Relaxed structures from a DFT study of the aqueous cleavage of the In-O bond of In(OH)2(H2O)-OSi(OH)3 (a cluster model of a silicate of In) by F⁻; 3 further explicit waters

They can include metastable forms and fragments. Learned potentials proposed many of the starting structures.

The reactants' complex (1 F, 13 H, 1 In, 10 O and 1 Si atoms, charge -1, singlet), relaxed in B3LYP-D4 in a continuum of water:
26
pbc="F F F"
O -1.089 0.003 1.633
Si -0.512 1.543 1.447
O -1.412 2.595 2.348
O 0.95 1.631 2.176
O -0.511 1.963 -0.106
In 0.23 1.139 -1.838
O 1.216 2.419 -3.086
O -1.366 0.112 -2.647
O 1.626 -0.382 -1.188
F 2.65 0.049 1.045
O 1.044 -1.838 2.061
O -2.085 -1.306 -0.534
O 0.355 -2.636 -0.513
H -1.513 -0.432 0.85
H -2.342 2.704 2.104
H 1.662 1.058 1.77
H 1.821 2.97 -2.564
H -1.082 -0.432 -3.398
H 1.153 -1.253 -1.028
H 2.084 -0.169 -0.292
H 1.747 -1.217 1.746
H 0.247 -1.266 2.073
H -1.914 -0.798 -1.383
H -3.001 -1.62 -0.574
H -0.577 -2.321 -0.534
H 0.618 -2.516 0.431

The products' complex (1 F, 13 H, 1 In, 10 O and 1 Si atoms, charge -1, singlet), relaxed in B3LYP-D4 in a continuum of water:
26
pbc="F F F"
O 0.233 -1.353 3.618
Si 0.169 -0.536 2.194
O 0.468 1.016 2.597
O 1.331 -1.132 1.198
O -1.308 -0.732 1.529
In 0.102 0.703 -1.876
O 0.052 2.759 -1.344
O 1.889 0.319 -0.845
O -1.657 0.038 -0.94
F 0.009 1.056 -3.908
O 0.393 -1.481 -2.58
O -0.659 2.958 1.172
O 0.564 -3.141 -0.493
H 0.203 -2.32 3.592
H 0.035 1.737 2.056
H 1.596 -0.542 0.401
H -0.537 3.252 -1.935
H 2.26 1.159 -0.535
H -1.441 -0.445 0.565
H -2.265 0.789 -0.863
H 0.42 -2.134 -1.82
H -0.329 -1.777 -3.157
H -1.623 2.86 1.202
H -0.418 2.895 0.191
H 0.825 -2.491 0.206
H -0.312 -3.46 -0.226

An intermediate (1 F, 13 H, 1 In, 10 O and 1 Si atoms, charge -1, singlet), relaxed in B3LYP-D4 in a continuum of water:
26
pbc="F F F"
O 1.297 2.977 -1.942
Si 0.072 2.086 -1.286
O -0.96 1.869 -2.547
O -0.595 3.019 -0.104
O 0.549 0.668 -0.678
In -0.572 -1.113 -0.504
O -2.126 -0.81 0.852
O 0.158 -2.853 -1.366
O 0.659 -1.726 1.336
F -1.762 -0.596 -2.208
O 2.45 -3.23 -0.084
O 1.293 0.84 1.961
O -1.451 1.49 2.006
H 1.886 3.441 -1.329
H -1.362 0.962 -2.555
H -0.961 2.53 0.676
H -2.956 -0.684 0.366
H 0.073 -2.808 -2.33
H 1.44 -2.244 1.018
H 1.004 -0.888 1.738
H 2.529 -4.156 0.191
H 1.653 -3.198 -0.688
H 1.191 0.886 0.979
H 0.405 1.126 2.263
H -1.779 0.625 1.611
H -2.135 1.787 2.624

An intermediate (1 F, 13 H, 1 In, 10 O and 1 Si atoms, charge -1, singlet), relaxed in B3LYP-D4 in a continuum of water:
26
pbc="F F F"
O -2.317 -0.663 1.415
Si -0.797 -1.088 1.808
O -0.783 -0.924 3.439
O -0.391 -2.585 1.323
O 0.32 -0.102 1.087
In 1.577 -0.378 -0.903
O -0.165 0.281 -1.876
O 1.641 -2.362 -0.254
O 2.743 1.121 -0.045
F 2.707 -0.661 -2.643
O 0.761 2.471 1.195
O -2.582 -0.598 -1.239
O -0.901 2.713 -1.004
H -2.501 -0.644 0.433
H 0.017 -1.191 3.916
H 0.401 -2.619 0.685
H -0.027 0.288 -2.835
H 1.711 -2.96 -1.014
H 3.34 1.492 -0.712
H 1.592 2.18 0.733
H 0.146 2.695 0.455
H 0.358 0.886 1.28
H -2.695 -1.491 -1.597
H -1.663 -0.312 -1.523
H -1.837 2.639 -0.766
H -0.654 1.812 -1.358

A reactant or product on its own (7 H, 1 In, 7 O and 1 Si atoms, singlet), relaxed in B3LYP-D4 in a continuum of water:
16
pbc="F F F"
O 2.637 -1.007 -1.37
Si 1.755 -0.518 -0.073
O 2.946 -0.268 1.03
O 0.737 -1.738 0.425
O 0.824 0.752 -0.333
In -1.187 1.189 -0.263
O -1.655 2.338 1.352
O -1.777 -0.872 0.371
O -1.898 1.38 -2.162
H 2.163 -1.21 -2.189
H 2.693 0.093 1.893
H 1.091 -2.623 0.6
H -2.436 2.879 1.154
H -0.93 -1.384 0.488
H -2.726 1.885 -2.152
H -2.238 -0.895 1.228
